Relaxed structures from a DFT study of a Si dangling bond (backed by three O) near the interface of SiO2 on the polar faces of 4H-SiC

They can include metastable forms and reference structures, such as a clean host or a free molecule. Learned potentials proposed many of the starting structures, and made any amorphous part.

A reaction's end (C91H9O64Si120, net moment 1 μB), relaxed in r2SCAN:
284
Lattice="11.0972 0 0 -0.4268 11.089 0 -0.8096 0.6209 25.9901" pbc="T T T"
C 4.059 4.634 0.498
C 4.931 1.633 0.639
C 3.168 7.624 0.62
C 7.959 1.04 0.729
C 0.97 5.3 0.72
C 6.157 6.861 0.694
C 8.275 9.026 0.695
C 2.316 10.559 0.749
C 10.849 0.111 0.755
C 1.884 2.381 0.751
C 10.011 3.051 0.777
C 7.031 3.888 0.77
C 9.181 6.065 0.81
C 0.181 8.288 0.795
C 5.302 9.814 0.775
Si 3.624 2.896 1.227
Si 2.752 5.852 1.163
Si 6.594 2.174 1.341
Si 5.737 5.129 1.288
Si 7.852 7.32 1.347
Si 4.876 8.084 1.325
Si 1.894 8.817 1.335
Si 7.032 10.32 1.263
Si 1.458 0.66 1.371
Si 0.604 3.578 1.375
Si 8.736 4.316 1.385
Si -0.227 6.584 1.428
Si 9.982 9.498 1.37
Si 4.032 11.041 1.354
Si 9.631 1.364 1.487
C 2.75 5.842 3.119
C 6.593 2.15 3.229
C 3.619 2.897 3.156
C 5.727 5.11 3.189
C 7.874 7.318 3.229
C 4.877 8.071 3.21
C 1.904 8.804 3.225
C 7.033 10.311 3.184
C 4.034 11.035 3.234
C 1.467 0.667 3.252
C 9.601 1.387 3.323
C 0.618 3.608 3.255
C 8.734 4.355 3.257
C -0.222 6.571 3.282
C 9.999 9.52 3.252
Si 5.309 3.386 3.837
Si 2.34 4.125 3.815
Si 7.437 5.593 3.849
Si 4.448 6.34 3.818
Si 1.496 7.071 3.845
Si 6.59 8.57 3.831
Si 6.17 0.428 3.855
Si 3.184 1.177 3.85
Si 0.209 1.894 3.914
Si 8.297 2.631 3.885
Si 10.444 4.843 3.886
Si 9.581 7.803 3.883
Si 3.606 9.306 3.859
Si 0.618 10.025 3.874
Si 8.725 10.75 3.892
C 6.17 0.417 5.749
C 5.313 3.38 5.739
C 2.343 4.125 5.729
C 7.442 5.595 5.742
C 4.454 6.343 5.723
C 1.493 7.073 5.742
C 6.59 8.565 5.732
C 3.184 1.172 5.754
C 0.2 1.897 5.789
C 8.296 2.631 5.766
C 10.443 4.849 5.765
C 9.585 7.807 5.766
C 3.607 9.303 5.755
C 0.621 10.029 5.769
C 8.724 10.755 5.774
Si 1.481 0.669 6.4
Si 9.579 1.395 6.384
Si 6.585 2.137 6.375
Si 3.613 2.893 6.383
Si 0.64 3.628 6.379
Si 8.727 4.361 6.371
Si 5.729 5.111 6.359
Si 2.762 5.844 6.379
Si -0.216 6.578 6.369
Si 7.864 7.327 6.361
Si 4.884 8.067 6.368
Si 1.907 8.798 6.386
Si 10.01 9.532 6.396
Si 7.015 10.278 6.393
Si 4.037 11.026 6.387
C 8.731 4.359 8.248
C 5.727 5.113 8.243
C -0.212 6.583 8.246
C 7.862 7.334 8.237
C 1.48 0.672 8.29
C 9.577 1.393 8.257
C 6.582 2.129 8.259
C 3.614 2.888 8.284
C 0.645 3.63 8.258
C 2.76 5.843 8.278
C 4.887 8.066 8.264
C 1.907 8.799 8.278
C 10.012 9.537 8.281
C 7.015 10.282 8.285
C 4.035 11.023 8.285
Si 6.993 3.86 8.841
Si 9.163 6.116 8.83
Si 7.874 0.92 8.917
Si 4.883 1.654 8.94
Si 1.911 2.403 8.926
Si 10.039 3.109 8.852
Si 4.034 4.611 8.92
Si 1.053 5.348 8.912
Si 6.165 6.833 8.891
Si 3.189 7.568 8.918
Si 0.198 8.303 8.902
Si 8.297 9.048 8.905
Si 5.309 9.786 8.923
Si 2.332 10.525 8.916
Si -0.663 11.268 8.91
C 10.051 3.098 10.714
C 6.985 3.851 10.693
C 9.162 6.122 10.679
C 7.878 0.925 10.829
C 1.909 2.412 10.834
C 4.039 4.612 10.828
C 1.052 5.346 10.823
C 6.167 6.832 10.789
C 3.193 7.57 10.825
C 0.193 8.298 10.793
C 8.296 9.048 10.801
C 5.31 9.786 10.829
C 2.328 10.527 10.805
C -0.667 11.277 10.802
C 4.881 1.653 10.871
Si 8.732 4.357 11.111
Si 1.473 0.678 11.416
Si 5.772 5.096 11.398
Si -0.257 6.564 11.404
Si 7.882 7.302 11.396
Si 1.896 8.802 11.424
Si 10.014 9.546 11.403
Si 7.021 10.282 11.447
Si 9.588 1.429 11.458
Si 6.606 2.167 11.458
Si 3.602 2.905 11.508
Si 0.604 3.624 11.461
Si 2.765 5.847 11.462
Si 4.902 8.062 11.471
Si 4.022 11.001 11.484
C 8.739 4.342 12.835
C 1.478 0.68 13.274
C 5.816 5.084 13.28
C -0.284 6.537 13.307
C 7.902 7.274 13.294
C 1.877 8.799 13.297
C 10.017 9.562 13.273
C 7.021 10.282 13.337
C 9.585 1.455 13.438
C 6.621 2.178 13.392
C 0.564 3.627 13.413
C 2.783 5.862 13.369
C 4.92 8.056 13.417
C 4.02 10.983 13.406
C 3.585 2.925 13.477
Si 7.637 5.441 13.811
Si 8.357 2.882 13.893
Si 10.196 4.796 13.862
Si 4.554 6.3 13.938
Si 1.421 7.077 13.908
Si 9.597 7.818 13.858
Si 0.618 10.048 13.895
Si 8.73 10.781 13.94
Si 6.168 0.43 13.974
Si 3.165 1.15 13.972
Si 0.227 1.876 14.002
Si 5.354 3.417 13.979
Si 6.664 8.53 13.977
Si 3.554 9.218 14.038
Si 2.242 4.199 14.051
C 8.722 4.411 15.16
H 1.26 7.155 15.355
O 9.543 7.952 15.49
O 0.67 10.215 15.542
O 6.05 0.433 15.59
O 2.961 1.028 15.605
O 5.542 3.632 15.61
O 4.788 6.16 15.569
O 6.994 8.57 15.61
O 8.738 10.528 15.574
O 0.433 1.663 15.665
O 1.96 4.492 15.663
O 3.311 8.942 15.652
Si 8.493 9.016 16.144
Si 1.535 0.546 16.232
H 8.703 4.451 16.246
Si 5.18 4.911 16.542
H 10.398 1.741 17.099
Si 2.395 5.127 17.099
O 2.461 6.741 17.107
Si 3.085 8.245 17.116
Si 6.229 0.745 17.151
O 7.449 1.793 17.306
O 3.86 4.515 17.384
O 6.236 5.304 17.696
O 8.776 8.967 17.709
O 4.891 1.445 17.764
O 4.557 8.213 17.758
O 1.23 11.504 17.833
O 6.112 10.41 17.871
O 10.013 1.526 17.96
O 2.087 9.095 18.07
O 1.496 4.582 18.334
Si 8.602 2.155 18.379
O 8.727 3.777 18.507
Si 5.594 9.067 18.633
O 8.963 6.481 18.689
Si 8.402 7.987 18.936
Si 1.482 10.319 18.942
O 6.794 8.065 19.035
Si 4.562 2.209 19.158
O 2.998 2.604 19.293
Si 5.875 5.038 19.291
O 5.494 3.477 19.429
Si 8.707 5.079 19.474
Si 1.874 3.693 19.647
O 0.066 10.019 19.649
O 8.146 1.46 19.771
O 4.726 6.012 19.853
O 4.873 9.569 19.974
O 7.24 5.234 20.134
O 0.53 2.989 20.204
O 2.509 10.662 20.169
O 4.961 1.165 20.316
H 3.964 5.61 20.292
O 9.058 8.577 20.278
O 9.807 4.865 20.635
Si 4.061 10.757 20.677
Si 10.091 9.694 20.813
O 2.431 4.665 20.875
Si 8.657 1.164 21.27
Si -0.525 3.596 21.292
O 9.244 10.985 21.298
H 3.419 7.939 21.533
O 9.514 2.471 21.724
O 1.025 6.691 21.75
O -0.23 9.037 22.077
O 7.344 0.928 22.207
Si 1.633 5.25 22.185
O 4.518 10.655 22.23
O 0.407 4.207 22.495
Si 0.185 7.646 22.757
Si 5.618 11.519 23.066
O 9.955 6.806 23.203
O 2.529 5.514 23.503
O 5.216 1.571 23.825
O 1.143 7.913 24.041
O 8.831 4.462 24.093
O 4.102 3.701 24.215
O 9.764 2.035 24.312
O 5.078 5.99 24.305
O 3.937 8.185 24.271
O 6.677 8.248 24.273
O 2.383 10.116 24.326
O 8.708 10.377 24.327
O 6.16 10.656 24.309
O -0.003 11.24 24.326
O 2.619 1.584 24.36
Si 9.584 5.881 24.469
Si 3.678 5.178 24.605
Si 4.072 2.205 24.745
Si 5.323 7.513 24.816
Si 2.44 8.562 24.761
Si 7.316 9.671 24.832
Si 1.497 11.319 24.897
Si 9.631 11.628 24.881
Si 8.796 3.124 25.04
O 7.443 2.143 25.32
O -0.097 5.668 25.279
O 8.541 6.763 25.351
H 0.993 3.012 25.646
H 6.254 4.497 25.666
H -0.648 8.862 25.69
H 4.46 10.446 25.673

A reaction's end (C91H9O64Si120, net moment 1 μB), relaxed in HSE06:
284
Lattice="11.0972 0 0 -0.4268 11.089 0 -0.8096 0.6209 25.9901" pbc="T T T"
C 4.053 4.637 0.516
C 3.16 7.626 0.639
C 7.959 1.048 0.743
C 4.932 1.633 0.657
C 0.963 5.3 0.731
C 6.148 6.861 0.711
C 8.267 9.031 0.71
C 10.846 0.115 0.777
C 1.883 2.382 0.771
C 10.009 3.052 0.801
C 7.026 3.891 0.789
C 9.177 6.069 0.816
C 0.177 8.291 0.815
C 5.3 9.817 0.79
C 2.313 10.562 0.77
Si 3.623 2.895 1.245
Si 2.743 5.854 1.184
Si 5.731 5.129 1.307
Si 4.869 8.087 1.343
Si 7.029 10.327 1.282
Si 1.454 0.662 1.393
Si 6.593 2.175 1.363
Si 0.602 3.579 1.397
Si 8.732 4.32 1.402
Si -0.232 6.585 1.446
Si 7.849 7.323 1.358
Si 1.889 8.821 1.356
Si 9.976 9.501 1.386
Si 4.03 11.043 1.372
Si 9.629 1.366 1.51
C 2.747 5.842 3.131
C 6.591 2.151 3.245
C 3.618 2.898 3.168
C 5.724 5.111 3.202
C 7.871 7.319 3.238
C 4.874 8.072 3.223
C 1.902 8.805 3.24
C 7.031 10.312 3.198
C 4.032 11.035 3.248
C 1.466 0.667 3.269
C 9.599 1.387 3.341
C 0.616 3.608 3.271
C 8.732 4.356 3.271
C -0.225 6.571 3.297
C 9.996 9.521 3.265
Si 2.339 4.125 3.828
Si 4.444 6.341 3.829
Si 6.588 8.572 3.841
Si 6.168 0.428 3.868
Si 3.182 1.178 3.863
Si 0.208 1.895 3.928
Si 8.296 2.632 3.897
Si 5.307 3.386 3.85
Si 10.442 4.843 3.899
Si 7.435 5.594 3.86
Si 1.494 7.071 3.857
Si 9.578 7.804 3.893
Si 3.603 9.307 3.872
Si 0.615 10.025 3.887
Si 8.723 10.75 3.905
C 5.312 3.379 5.747
C 2.343 4.124 5.736
C 7.441 5.594 5.748
C 4.452 6.342 5.73
C 1.493 7.071 5.749
C 6.589 8.564 5.737
C 6.169 0.415 5.756
C 3.183 1.172 5.762
C 0.2 1.895 5.799
C 8.296 2.63 5.774
C 10.442 4.847 5.773
C 9.584 7.805 5.772
C 3.607 9.303 5.762
C 0.621 10.028 5.777
C 8.723 10.752 5.782
Si 1.482 0.667 6.407
Si 9.578 1.393 6.389
Si 6.584 2.136 6.381
Si 3.612 2.891 6.39
Si 0.64 3.627 6.384
Si 8.727 4.359 6.376
Si 5.728 5.11 6.363
Si 2.762 5.842 6.386
Si -0.216 6.577 6.373
Si 7.863 7.326 6.364
Si 4.884 8.065 6.373
Si 1.907 8.796 6.392
Si 10.01 9.53 6.402
Si 7.014 10.276 6.399
Si 4.036 11.025 6.394
C 8.732 4.356 8.25
C 5.727 5.111 8.243
C -0.21 6.58 8.246
C 7.863 7.332 8.236
C 1.481 0.669 8.293
C 9.578 1.389 8.257
C 6.582 2.125 8.26
C 3.615 2.884 8.286
C 0.647 3.627 8.258
C 2.761 5.84 8.28
C 4.888 8.063 8.265
C 1.909 8.795 8.279
C 10.013 9.534 8.282
C 7.015 10.279 8.287
C 4.036 11.02 8.287
Si 10.043 3.104 8.849
Si 6.993 3.856 8.836
Si 9.165 6.114 8.825
Si 7.876 0.917 8.917
Si 4.884 1.651 8.942
Si 1.912 2.4 8.927
Si 4.035 4.607 8.92
Si 1.055 5.345 8.913
Si 6.165 6.83 8.889
Si 3.191 7.564 8.918
Si 0.2 8.299 8.902
Si 8.298 9.044 8.903
Si 5.31 9.782 8.922
Si 2.333 10.521 8.916
Si -0.662 11.265 8.909
C 10.057 3.091 10.707
C 6.985 3.845 10.684
C 9.166 6.119 10.669
C 7.881 0.921 10.823
C 1.912 2.408 10.829
C 4.041 4.607 10.823
C 1.056 5.34 10.819
C 6.169 6.828 10.783
C 3.196 7.565 10.82
C 0.198 8.292 10.789
C 8.299 9.042 10.793
C 5.312 9.781 10.823
C 2.33 10.521 10.801
C -0.665 11.273 10.796
C 4.883 1.648 10.867
Si 8.736 4.352 11.089
Si 1.475 0.673 11.407
Si 5.775 5.09 11.39
Si -0.254 6.558 11.396
Si 7.886 7.296 11.386
Si 1.9 8.796 11.419
Si 10.017 9.54 11.393
Si 7.024 10.277 11.435
Si 9.59 1.424 11.453
Si 6.608 2.162 11.452
Si 3.605 2.9 11.504
Si 0.607 3.619 11.458
Si 2.769 5.841 11.457
Si 4.905 8.057 11.465
Si 4.024 10.995 11.478
C 8.744 4.334 12.811
C 1.48 0.674 13.262
C 5.824 5.077 13.266
C -0.28 6.527 13.294
C 7.906 7.264 13.277
C 1.883 8.791 13.291
C 10.022 9.554 13.259
C 7.026 10.274 13.318
C 9.588 1.449 13.425
C 6.625 2.173 13.382
C 0.568 3.622 13.407
C 2.791 5.855 13.36
C 4.924 8.05 13.403
C 4.022 10.975 13.396
C 3.588 2.92 13.463
Si 10.197 4.788 13.841
Si 7.643 5.431 13.788
Si 9.601 7.81 13.84
Si 8.36 2.878 13.871
Si 4.565 6.292 13.929
Si 1.426 7.067 13.894
Si 0.623 10.042 13.881
Si 8.733 10.771 13.921
Si 6.174 0.42 13.956
Si 3.167 1.144 13.957
Si 0.229 1.869 13.991
Si 5.357 3.414 13.97
Si 2.25 4.193 14.044
Si 6.67 8.521 13.954
Si 3.561 9.209 14.033
C 8.725 4.403 15.127
H 1.265 7.139 15.341
O 9.546 7.942 15.468
O 0.676 10.21 15.525
O 8.741 10.511 15.55
O 6.067 0.403 15.569
O 2.957 1.023 15.585
O 5.533 3.632 15.593
O 4.811 6.156 15.552
O 7 8.558 15.582
O 3.335 8.93 15.649
O 0.432 1.651 15.65
O 1.985 4.481 15.658
Si 8.494 9.002 16.116
Si 1.536 0.539 16.213
H 8.704 4.443 16.211
Si 5.223 4.919 16.539
Si 6.223 0.707 17.132
H 10.397 1.72 17.091
Si 2.42 5.128 17.088
O 2.449 6.743 17.087
Si 3.086 8.236 17.11
O 7.441 1.747 17.302
O 3.892 4.556 17.384
O 4.869 1.376 17.731
O 6.303 5.29 17.662
O 8.759 8.95 17.682
O 4.538 8.178 17.801
O 1.234 11.494 17.815
O 10.003 1.493 17.942
O 6.095 10.372 17.855
O 2.086 9.091 18.055
O 1.536 4.582 18.336
Si 8.599 2.139 18.356
O 8.755 3.758 18.441
O 8.993 6.475 18.649
Si 5.596 9.045 18.64
Si 8.411 7.967 18.91
Si 1.495 10.318 18.928
O 6.803 8.054 19.046
Si 4.611 2.195 19.111
O 3.066 2.638 19.307
O 5.609 3.416 19.261
Si 5.875 5.028 19.311
Si 8.737 5.058 19.407
Si 1.92 3.703 19.649
O 0.091 10.022 19.662
O 8.159 1.47 19.765
O 4.89 9.544 19.993
O 7.297 5.216 20.099
O 2.538 10.66 20.141
O 0.589 2.972 20.201
O 9.083 8.561 20.241
O 4.999 1.155 20.278
O 9.847 4.826 20.559
Si 4.084 10.762 20.656
Si 10.094 9.683 20.798
O 2.431 4.673 20.901
Si 8.667 1.159 21.255
Si -0.5 3.575 21.254
H 4.161 4.934 21.336
O 9.227 10.961 21.277
O 5.128 4.896 21.366
O 9.555 2.446 21.707
O 1.033 6.701 21.775
H 5.441 5.529 22.019
O -0.251 9.025 22.077
O 7.356 0.941 22.203
Si 1.61 5.249 22.195
O 4.526 10.681 22.216
O 0.388 4.207 22.48
Si 0.177 7.648 22.772
Si 5.627 11.537 23.057
O 9.959 6.796 23.226
O 2.522 5.489 23.511
O 5.222 1.576 23.835
O 8.82 4.465 24.129
O 1.135 7.923 24.053
O 9.747 2.035 24.333
O 4.114 3.706 24.252
O 5.057 6.006 24.299
O 3.919 8.187 24.288
O 6.66 8.254 24.299
O 2.371 10.121 24.35
O 6.165 10.663 24.295
O 2.627 1.586 24.383
O 8.708 10.379 24.357
O -0.005 11.26 24.351
Si 9.581 5.879 24.494
Si 3.663 5.175 24.628
Si 4.082 2.204 24.762
Si 5.303 7.525 24.841
Si 2.425 8.569 24.782
Si 7.307 9.682 24.846
Si 1.494 11.329 24.92
Si 9.626 11.634 24.905
Si 8.79 3.123 25.069
O -0.106 5.672 25.31
O 7.439 2.147 25.358
O 8.542 6.764 25.374
H 0.991 3.009 25.668
H 6.248 4.497 25.685
H -0.651 8.868 25.711
H 4.462 10.45 25.688

A reaction's end (C91H9O64Si120, net moment 1 μB), relaxed in HSE06:
284
Lattice="11.0972 0 0 -0.4268 11.089 0 -0.8096 0.6209 25.9901" pbc="T T T"
C 4.055 4.633 0.512
C 3.162 7.624 0.638
C 7.961 1.047 0.743
C 4.933 1.633 0.656
C 0.965 5.3 0.732
C 6.152 6.862 0.714
C 8.27 9.032 0.712
C 10.848 0.114 0.779
C 1.884 2.381 0.772
C 10.011 3.052 0.802
C 7.029 3.89 0.789
C 9.18 6.068 0.818
C 0.179 8.29 0.815
C 5.302 9.817 0.79
C 2.315 10.561 0.771
Si 3.625 2.896 1.243
Si 2.747 5.851 1.18
Si 5.733 5.129 1.303
Si 4.872 8.086 1.341
Si 7.031 10.327 1.282
Si 1.456 0.662 1.393
Si 6.594 2.175 1.362
Si 0.604 3.579 1.397
Si 8.734 4.32 1.403
Si -0.229 6.585 1.446
Si 7.85 7.322 1.359
Si 1.891 8.819 1.354
Si 9.978 9.5 1.387
Si 4.032 11.043 1.371
Si 9.63 1.365 1.51
C 2.748 5.842 3.13
C 6.592 2.151 3.245
C 3.619 2.898 3.168
C 5.724 5.111 3.201
C 7.873 7.32 3.24
C 4.874 8.072 3.223
C 1.903 8.805 3.239
C 7.032 10.313 3.198
C 4.033 11.036 3.248
C 1.466 0.668 3.269
C 9.6 1.388 3.342
C 0.617 3.609 3.271
C 8.733 4.357 3.272
C -0.224 6.571 3.297
C 9.997 9.521 3.266
Si 5.307 3.387 3.848
Si 2.34 4.125 3.826
Si 4.445 6.341 3.828
Si 6.589 8.572 3.839
Si 6.169 0.429 3.867
Si 3.183 1.179 3.862
Si 0.209 1.895 3.927
Si 8.296 2.633 3.896
Si 10.443 4.843 3.898
Si 7.435 5.595 3.859
Si 1.495 7.072 3.856
Si 9.579 7.804 3.893
Si 3.604 9.307 3.87
Si 0.616 10.026 3.886
Si 8.723 10.75 3.905
C 5.311 3.381 5.746
C 2.343 4.125 5.735
C 7.44 5.596 5.748
C 4.452 6.343 5.729
C 1.493 7.073 5.749
C 6.588 8.566 5.737
C 6.168 0.417 5.756
C 3.183 1.173 5.762
C 0.2 1.897 5.798
C 8.295 2.632 5.774
C 10.442 4.849 5.773
C 9.583 7.807 5.773
C 3.606 9.304 5.762
C 0.62 10.029 5.777
C 8.722 10.754 5.782
Si 1.481 0.668 6.405
Si 9.577 1.395 6.387
Si 6.584 2.137 6.379
Si 3.612 2.893 6.388
Si 0.64 3.629 6.382
Si 8.726 4.361 6.374
Si 5.727 5.111 6.361
Si 2.762 5.844 6.384
Si -0.217 6.578 6.371
Si 7.863 7.328 6.363
Si 4.883 8.067 6.371
Si 1.907 8.798 6.39
Si 10.009 9.531 6.4
Si 7.013 10.278 6.397
Si 4.036 11.027 6.392
C 8.731 4.359 8.249
C 5.725 5.114 8.242
C -0.212 6.583 8.245
C 7.861 7.334 8.236
C 1.479 0.672 8.292
C 9.576 1.392 8.257
C 6.58 2.127 8.259
C 3.614 2.887 8.285
C 0.645 3.629 8.258
C 2.759 5.843 8.279
C 4.886 8.066 8.264
C 1.907 8.798 8.278
C 10.011 9.537 8.282
C 7.013 10.281 8.286
C 4.035 11.023 8.286
Si 10.04 3.107 8.847
Si 6.991 3.859 8.834
Si 9.163 6.117 8.823
Si 7.874 0.919 8.915
Si 4.882 1.654 8.94
Si 1.911 2.403 8.925
Si 4.034 4.61 8.917
Si 1.053 5.348 8.91
Si 6.164 6.833 8.887
Si 3.189 7.567 8.915
Si 0.198 8.302 8.899
Si 8.296 9.048 8.902
Si 5.308 9.785 8.921
Si 2.332 10.524 8.915
Si -0.664 11.268 8.907
C 10.053 3.094 10.705
C 6.983 3.849 10.682
C 9.163 6.122 10.668
C 7.878 0.924 10.823
C 1.909 2.412 10.828
C 4.038 4.611 10.822
C 1.052 5.343 10.816
C 6.166 6.832 10.781
C 3.194 7.569 10.818
C 0.194 8.296 10.786
C 8.295 9.047 10.794
C 5.309 9.785 10.823
C 2.328 10.526 10.8
C -0.668 11.276 10.796
C 4.88 1.652 10.867
Si 8.732 4.356 11.088
Si 1.473 0.677 11.405
Si 6.606 2.166 11.449
Si 5.772 5.095 11.386
Si -0.257 6.562 11.393
Si 7.882 7.3 11.384
Si 1.896 8.8 11.414
Si 10.014 9.544 11.39
Si 7.02 10.281 11.437
Si 9.587 1.427 11.451
Si 3.602 2.904 11.502
Si 0.603 3.622 11.453
Si 2.765 5.845 11.452
Si 4.902 8.061 11.463
Si 4.022 11 11.478
C 8.74 4.339 12.81
C 1.477 0.679 13.261
C 5.819 5.083 13.264
C -0.283 6.531 13.291
C 7.902 7.269 13.277
C 1.877 8.797 13.285
C 10.017 9.559 13.257
C 7.02 10.281 13.324
C 9.584 1.453 13.425
C 6.622 2.179 13.378
C 0.562 3.625 13.401
C 2.785 5.86 13.354
C 4.92 8.055 13.403
C 4.02 10.981 13.399
C 3.584 2.925 13.466
Si 10.195 4.792 13.838
Si 7.64 5.437 13.786
Si 9.598 7.814 13.837
Si 8.357 2.882 13.869
Si 4.556 6.298 13.92
Si 1.421 7.073 13.89
Si 0.618 10.046 13.877
Si 8.73 10.775 13.923
Si 6.17 0.431 13.961
Si 3.162 1.148 13.959
Si 0.225 1.873 13.988
Si 5.355 3.418 13.962
Si 2.24 4.199 14.036
Si 6.667 8.526 13.957
Si 3.554 9.215 14.027
C 8.723 4.408 15.126
H 1.261 7.147 15.337
O 4.792 6.157 15.548
O 9.546 7.943 15.465
O 0.668 10.213 15.521
O 6.059 0.448 15.577
O 2.952 1.026 15.588
O 0.428 1.655 15.648
O 5.544 3.638 15.589
O 1.954 4.497 15.645
O 7.001 8.561 15.585
O 3.31 8.937 15.638
O 8.74 10.513 15.552
Si 8.497 9.003 16.118
Si 1.529 0.54 16.212
H 8.707 4.447 16.211
Si 5.177 4.911 16.521
Si 6.228 0.747 17.14
H 10.395 1.753 17.08
Si 2.394 5.131 17.078
O 2.462 6.743 17.083
Si 3.079 8.247 17.103
O 7.449 1.785 17.313
O 3.856 4.517 17.357
O 6.226 5.301 17.681
O 8.776 8.944 17.682
O 4.891 1.446 17.752
O 4.541 8.231 17.762
O 1.225 11.487 17.812
O 10.016 1.542 17.943
O 6.101 10.411 17.852
O 2.068 9.084 18.052
O 1.504 4.596 18.323
Si 8.606 2.157 18.375
O 8.72 3.778 18.495
Si 5.592 9.075 18.625
O 8.957 6.475 18.695
Si 8.4 7.984 18.92
Si 1.48 10.311 18.927
O 6.793 8.074 19.017
Si 4.553 2.212 19.14
O 2.993 2.614 19.274
Si 5.867 5.032 19.273
O 5.486 3.476 19.41
Si 8.697 5.071 19.47
Si 1.875 3.705 19.634
O 0.074 10.021 19.658
O 8.17 1.465 19.772
O 4.719 6.001 19.839
O 4.896 9.586 19.974
O 7.228 5.225 20.12
O 2.521 10.648 20.142
O 0.531 3.003 20.184
O 4.944 1.175 20.302
H 3.968 5.597 20.29
O 9.059 8.581 20.253
O 9.786 4.842 20.637
Si 4.064 10.765 20.664
Si 10.092 9.683 20.808
O 2.432 4.667 20.867
Si 8.668 1.155 21.27
Si -0.521 3.587 21.284
O 9.238 10.967 21.298
H 3.557 7.844 21.555
O 9.542 2.447 21.729
O 1.03 6.679 21.766
O -0.241 9.011 22.071
O 7.346 0.932 22.199
Si 1.639 5.238 22.184
O 4.518 10.675 22.218
O 0.414 4.195 22.481
Si 0.188 7.633 22.768
Si 5.622 11.525 23.061
O 9.965 6.794 23.228
O 2.532 5.484 23.507
O 5.221 1.568 23.835
O 1.15 7.914 24.044
O 8.83 4.461 24.127
O 4.121 3.7 24.241
O 9.752 2.034 24.338
O 5.068 5.998 24.324
O 3.932 8.192 24.298
O 6.672 8.25 24.304
O 2.371 10.117 24.349
O 6.166 10.656 24.296
O 2.627 1.583 24.383
O 8.709 10.379 24.359
O -0.004 11.256 24.352
Si 9.585 5.878 24.495
Si 3.677 5.172 24.618
Si 4.082 2.202 24.761
Si 5.314 7.517 24.839
Si 2.434 8.565 24.78
Si 7.311 9.678 24.848
Si 1.495 11.326 24.92
Si 9.628 11.632 24.908
Si 8.793 3.123 25.07
O -0.103 5.67 25.311
O 7.442 2.146 25.357
O 8.546 6.761 25.376
H 0.992 3.009 25.668
H 6.251 4.499 25.685
H -0.65 8.866 25.711
H 4.464 10.449 25.688
